Relaxed point defects in CaBi2O6 (P-31m)

Each is one defect in a periodic cell, named by the atoms that it adds and removes. Nearby atoms may have rearranged, and its site needn't be the most stable one. Unless it was free, the lattice is the bulk crystal's, which may come from another functional.

Bi in place of one Ca atom (Bi13Ca5O36, charge +3), loosely relaxed in r2SCAN:
54
Lattice="8.3013 4.7928 0 0 9.5855 0 0 0 10.0017" pbc="T T T"
Ca 5.535 9.58 0.019
O 1.766 3.049 1.262
O 4.776 4.786 1.27
O 7.388 6.365 1.261
O 1.768 6.527 1.27
O 4.534 7.842 1.308
O 1.824 9.574 1.26
O 7.544 9.58 1.309
O 4.534 11.319 1.313
O 7.398 12.797 1.267
Bi 2.757 1.633 2.458
Bi 0.044 3.201 2.457
Bi 5.512 3.22 2.459
Bi 0.042 6.373 2.459
Bi 5.505 6.358 2.461
Bi 2.764 7.944 2.461
O 6.554 7.825 3.533
O 3.505 9.585 3.537
O 6.555 11.34 3.537
O 1.002 1.728 3.616
O 3.759 3.076 3.626
O 0.803 4.786 3.622
O 6.299 4.791 3.624
O 3.756 6.498 3.629
O 1.008 7.845 3.622
Ca 2.77 4.789 5.013
Ca 0.002 9.582 4.996
Ca 5.537 9.58 4.979
O 7.299 6.526 6.369
O 4.549 7.872 6.364
O 2.007 9.582 6.367
O 7.503 9.584 6.372
O 4.547 11.295 6.367
O 7.303 12.643 6.374
O 1.751 3.032 6.456
O 4.801 4.786 6.455
O 1.751 6.546 6.459
Bi 5.545 6.425 7.529
Bi 2.798 8.015 7.53
Bi 8.264 7.994 7.533
Bi 2.791 11.153 7.534
Bi 8.261 11.172 7.536
Bi 5.55 12.739 7.536
O 0.908 1.572 8.728
O 3.772 3.052 8.68
O 0.76 4.79 8.681
O 6.481 4.797 8.733
O 3.772 6.529 8.681
O 6.538 7.845 8.724
O 0.918 8.006 8.732
O 3.529 9.585 8.723
O 6.539 11.323 8.731
Ca 2.77 4.791 9.974
Bi 0.002 9.581 9.997

Bi in place of one Ca atom (Bi25Ca11O72, charge +1), relaxed in r2SCAN:
108
Lattice="11.0684 0 -5.0008 -5.5342 9.5855 -5.0008 5.5342 9.5855 5.0008" pbc="T T T"
Bi 5.544 6.379 -7.497
Bi 2.753 7.991 -7.498
O 3.766 6.523 -6.364
O 0.985 7.87 -6.351
O 6.523 7.873 -6.361
O 3.557 9.586 -6.363
O 9.071 9.586 -6.363
O 0.987 11.303 -6.351
O 6.523 11.299 -6.363
O 3.769 12.643 -6.363
O 9.296 12.667 -6.351
O 6.321 14.383 -6.35
O 9.304 3.056 -6.333
O 6.321 4.787 -6.349
O 9.297 6.506 -6.35
O -2.007 9.586 -6.33
O 9.305 16.117 -6.33
Ca 2.767 4.793 -5.002
Ca 8.3 4.795 -4.996
Ca 0.003 9.586 -4.995
Ca 5.534 9.586 -4.989
Ca 8.3 14.376 -4.995
O 10.091 1.695 -3.67
O 7.313 3.066 -3.658
O 4.757 4.791 -3.659
O 10.292 4.786 -3.658
O 1.772 6.514 -3.659
O 7.308 6.515 -3.657
O -1.001 7.867 -3.656
O 4.539 7.861 -3.659
O 10.076 7.862 -3.659
O -3.583 9.585 -3.666
O 1.99 9.586 -3.657
O 7.526 9.585 -3.659
O -1 11.304 -3.657
O 4.539 11.31 -3.658
O 10.076 11.308 -3.659
O 1.772 12.657 -3.658
O 7.307 12.656 -3.657
O 4.756 14.38 -3.659
O 10.291 14.385 -3.656
O 7.313 16.104 -3.657
O 10.094 17.481 -3.666
Bi 2.782 1.595 -2.506
Bi 8.288 1.595 -2.498
Bi 5.535 3.201 -2.502
Bi 11.078 3.206 -2.498
Bi 0.006 6.394 -2.502
Bi 5.535 6.39 -2.502
Bi 11.064 6.393 -2.502
Bi -2.762 7.974 -2.496
Bi 2.768 7.988 -2.502
Bi 8.302 7.988 -2.502
Bi -2.762 11.197 -2.497
Bi 2.767 11.184 -2.502
Bi 8.301 11.183 -2.502
Bi 0.005 12.779 -2.502
Bi 5.534 12.781 -2.501
Bi 11.064 12.778 -2.502
Bi 5.534 15.971 -2.502
O 0.975 1.69 -1.337
O 3.756 3.067 -1.347
O 0.778 4.786 -1.347
O 6.313 4.791 -1.345
O 3.762 6.516 -1.347
O 9.297 6.514 -1.345
O 0.994 7.864 -1.345
O 6.53 7.862 -1.346
O 12.07 7.867 -1.347
O 3.543 9.586 -1.345
O 9.079 9.586 -1.346
O 14.653 9.587 -1.338
O 0.993 11.309 -1.345
O 6.53 11.311 -1.345
O 12.07 11.304 -1.348
O 3.761 12.657 -1.347
O 9.297 12.657 -1.345
O 0.777 14.386 -1.346
O 6.312 14.381 -1.344
O 3.756 16.106 -1.346
O 0.979 17.476 -1.334
Bi 0.001 0.001 -0.001
Ca 2.769 4.795 -0.008
Ca 8.302 4.793 -0.001
Ca 0.001 9.586 -0.001
Ca 5.535 9.585 -0.014
Ca 11.066 9.586 -0.008
Ca 2.769 14.377 -0.008
O 1.764 3.054 1.327
O 4.748 4.788 1.347
O 1.774 6.504 1.347
O 10.082 7.868 1.347
O 13.077 9.585 1.326
O 10.083 11.302 1.347
O 1.772 12.666 1.346
O 4.748 14.384 1.346
O 1.765 16.115 1.33
O 7.3 6.528 1.359
O 4.546 7.873 1.359
O 1.999 9.585 1.36
O 7.512 9.586 1.359
O 4.546 11.299 1.356
O 7.303 12.649 1.361
Bi 5.525 6.38 2.495
Bi 2.763 7.974 2.495
Bi 8.315 7.991 2.495
Bi 2.763 11.198 2.493
Bi 5.525 12.792 2.494
